Relaxed surfaces of LaAuMn2Te2O12 (P-1)

Miller indices refer to the conventional cell with roughly a = 5.1 Å, b = 5.1 Å, c = 10.8 Å, alpha = 85.9°, beta = 98.3°, gamma = 120.0°. A slab's termination, or an adsorbate's site, needn't be the most stable one. Unless it was free, the lattice is the bulk crystal's, which may come from another functional.

A (001) slab with H2O added as an adsorbate (2 Au, 2 H, 2 La, 4 Mn, 25 O and 4 Te atoms), relaxed in r2SCAN with the first 25 atoms held:
39
Lattice="5.0789 0 0 -0.0503 8.8431 0 0 0 26.5289" pbc="T T F"
Au 3.079 8.823 7.307
O 0.072 0.008 8.279
O 2.128 1.704 8.302
O 2.144 7.057 8.323
O 4.758 2.72 8.356
O 2.479 4.447 8.401
O 4.631 6.044 8.371
Te 3.157 2.959 9.347
Mn 0.6 1.471 9.356
Mn 3.104 5.855 9.393
Te 0.543 7.322 9.357
O 1.202 8.815 10.429
O 4.092 1.624 10.459
O 1.573 2.697 10.488
O 3.748 4.404 10.538
O 1.508 6.086 10.511
O 4.035 7.212 10.478
La 3.105 0.003 12.014
La 0.643 4.374 12.019
O 2.174 1.68 13.544
O 2.19 7.134 13.522
O -0.051 8.816 13.495
O 4.734 2.752 13.573
O 2.495 4.405 13.603
O 4.742 6.008 13.555
Mn 0.617 7.34 14.643
Te 0.595 1.406 14.676
Mn 3.175 2.926 14.678
Te 3.16 5.877 14.682
O 1.225 8.768 15.638
O 4.078 1.65 15.67
O 1.62 2.676 15.749
O 3.74 4.357 15.703
O 1.555 6.139 15.681
O 4.177 7.117 15.721
Au 0.859 4.029 17.069
H 4.746 6.218 17.347
O 0.031 5.694 18.099
H 0.769 6.225 18.423

A (001) slab with NH3 added as an adsorbate (2 Au, 3 H, 2 La, 4 Mn, 1 N, 24 O and 4 Te atoms), relaxed in r2SCAN with the first 25 atoms held:
40
Lattice="5.0789 0 0 -0.0503 8.8431 0 0 0 26.5289" pbc="T T F"
Au 3.079 8.823 7.307
O 0.072 0.008 8.279
O 2.128 1.704 8.302
O 2.144 7.057 8.323
O 4.758 2.72 8.356
O 2.479 4.447 8.401
O 4.631 6.044 8.371
Te 3.157 2.959 9.347
Mn 0.6 1.471 9.356
Mn 3.104 5.855 9.393
Te 0.543 7.322 9.357
O 1.202 8.815 10.429
O 4.092 1.624 10.459
O 1.573 2.697 10.488
O 3.748 4.404 10.538
O 1.508 6.086 10.511
O 4.035 7.212 10.478
La 3.105 0.003 12.014
La 0.643 4.374 12.019
O 2.174 1.68 13.544
O 2.19 7.134 13.522
O -0.051 8.816 13.495
O 4.734 2.752 13.573
O 2.495 4.405 13.603
O 4.742 6.008 13.555
Mn 0.609 7.335 14.646
Te 0.599 1.403 14.674
Mn 3.18 2.932 14.676
Te 3.153 5.885 14.685
O 1.223 8.768 15.641
O 4.086 1.659 15.674
O 1.632 2.673 15.744
O 3.736 4.362 15.706
O 1.542 6.124 15.684
O 4.159 7.147 15.694
Au 0.85 3.917 17.148
H 4.926 6.164 17.641
N 4.938 5.335 18.241
H 3.976 5.02 18.335
H 0.223 5.581 19.153

A (001) slab (2 Au, 2 La, 4 Mn, 24 O and 4 Te atoms), relaxed in r2SCAN with the first 25 atoms held:
36
Lattice="5.0789 0 0 -0.0503 8.8431 0 0 0 26.5289" pbc="T T F"
Au 3.079 8.823 7.307
O 0.072 0.008 8.279
O 2.128 1.704 8.302
O 2.144 7.057 8.323
O 4.758 2.72 8.356
O 2.479 4.447 8.401
O 4.631 6.044 8.371
Te 3.157 2.959 9.347
Mn 0.6 1.471 9.356
Mn 3.104 5.855 9.393
Te 0.543 7.322 9.357
O 1.202 8.815 10.429
O 4.092 1.624 10.459
O 1.573 2.697 10.488
O 3.748 4.404 10.538
O 1.508 6.086 10.511
O 4.035 7.212 10.478
La 3.105 0.003 12.014
La 0.643 4.374 12.019
O 2.174 1.68 13.544
O 2.19 7.134 13.522
O -0.051 8.816 13.495
O 4.734 2.752 13.573
O 2.495 4.405 13.603
O 4.742 6.008 13.555
Mn 0.593 7.364 14.641
Te 0.591 1.418 14.686
Mn 3.147 2.905 14.676
Te 3.154 5.897 14.676
O 1.218 8.773 15.632
O 4.069 1.656 15.676
O 1.62 2.673 15.73
O 1.553 6.163 15.709
O 4.147 7.175 15.662
O 3.675 4.368 15.753
Au 0.619 4.394 16.726

A (001) slab (2 Au, 2 La, 4 Mn, 24 O and 4 Te atoms), relaxed in HSE06+D4 with the first 25 atoms held:
36
Lattice="5.0789 0 0 -0.0503 8.8431 0 0 0 26.5289" pbc="T T F"
Au 3.079 8.823 7.307
O 0.072 0.008 8.279
O 2.128 1.704 8.302
O 2.144 7.057 8.323
O 4.758 2.72 8.356
O 2.479 4.447 8.401
O 4.631 6.044 8.371
Te 3.157 2.959 9.347
Mn 0.6 1.471 9.356
Mn 3.104 5.855 9.393
Te 0.543 7.322 9.357
O 1.202 8.815 10.429
O 4.092 1.624 10.459
O 1.573 2.697 10.488
O 3.748 4.404 10.538
O 1.508 6.086 10.511
O 4.035 7.212 10.478
La 3.105 0.003 12.014
La 0.643 4.374 12.019
O 2.174 1.68 13.544
O 2.19 7.134 13.522
O -0.051 8.816 13.495
O 4.734 2.752 13.573
O 2.495 4.405 13.603
O 4.742 6.008 13.555
Mn 0.592 7.361 14.626
Te 0.591 1.422 14.668
Mn 3.147 2.909 14.661
Te 3.154 5.893 14.658
O 4.072 1.664 15.644
O 4.147 7.165 15.631
O 1.203 8.776 15.604
O 1.608 2.687 15.685
O 3.697 4.373 15.706
O 1.554 6.146 15.668
Au 0.623 4.402 16.805

A (001) slab with H2O added as an adsorbate (2 Au, 2 H, 2 La, 4 Mn, 25 O and 4 Te atoms), relaxed in HSE06+D4 with the first 25 atoms held:
39
Lattice="5.0789 0 0 -0.0503 8.8431 0 0 0 26.5289" pbc="T T F"
Au 3.079 8.823 7.307
O 0.072 0.008 8.279
O 2.128 1.704 8.302
O 2.144 7.057 8.323
O 4.758 2.72 8.356
O 2.479 4.447 8.401
O 4.631 6.044 8.371
Te 3.157 2.959 9.347
Mn 0.6 1.471 9.356
Mn 3.104 5.855 9.393
Te 0.543 7.322 9.357
O 1.202 8.815 10.429
O 4.092 1.624 10.459
O 1.573 2.697 10.488
O 3.748 4.404 10.538
O 1.508 6.086 10.511
O 4.035 7.212 10.478
La 3.105 0.003 12.014
La 0.643 4.374 12.019
O 2.174 1.68 13.544
O 2.19 7.134 13.522
O -0.051 8.816 13.495
O 4.734 2.752 13.573
O 2.495 4.405 13.603
O 4.742 6.008 13.555
Mn 0.617 7.339 14.628
Te 0.596 1.408 14.659
Mn 3.174 2.927 14.663
Te 3.16 5.876 14.665
O 4.084 1.655 15.639
O 1.214 8.771 15.61
O 1.616 2.673 15.713
O 3.733 4.361 15.67
O 1.564 6.144 15.65
O 4.179 7.106 15.691
Au 0.867 4.013 17.071
H 4.747 6.212 17.324
O 0.039 5.698 18.076
H 0.762 6.243 18.402

A (001) slab with NH3 added as an adsorbate (2 Au, 3 H, 2 La, 4 Mn, 1 N, 24 O and 4 Te atoms), relaxed in HSE06+D4 with the first 25 atoms held:
40
Lattice="5.0789 0 0 -0.0503 8.8431 0 0 0 26.5289" pbc="T T F"
Au 3.079 8.823 7.307
O 0.072 0.008 8.279
O 2.128 1.704 8.302
O 2.144 7.057 8.323
O 4.758 2.72 8.356
O 2.479 4.447 8.401
O 4.631 6.044 8.371
Te 3.157 2.959 9.347
Mn 0.6 1.471 9.356
Mn 3.104 5.855 9.393
Te 0.543 7.322 9.357
O 1.202 8.815 10.429
O 4.092 1.624 10.459
O 1.573 2.697 10.488
O 3.748 4.404 10.538
O 1.508 6.086 10.511
O 4.035 7.212 10.478
La 3.105 0.003 12.014
La 0.643 4.374 12.019
O 2.174 1.68 13.544
O 2.19 7.134 13.522
O -0.051 8.816 13.495
O 4.734 2.752 13.573
O 2.495 4.405 13.603
O 4.742 6.008 13.555
Mn 0.609 7.334 14.632
Te 0.599 1.404 14.656
Mn 3.179 2.932 14.66
Te 3.154 5.884 14.667
O 4.092 1.664 15.643
O 1.212 8.771 15.613
O 1.629 2.668 15.709
O 3.729 4.366 15.674
O 1.552 6.131 15.654
O 4.162 7.135 15.666
Au 0.862 3.908 17.131
H 4.907 6.144 17.577
N 4.954 5.34 18.206
H 4.002 5.019 18.35
H 0.265 5.631 19.093
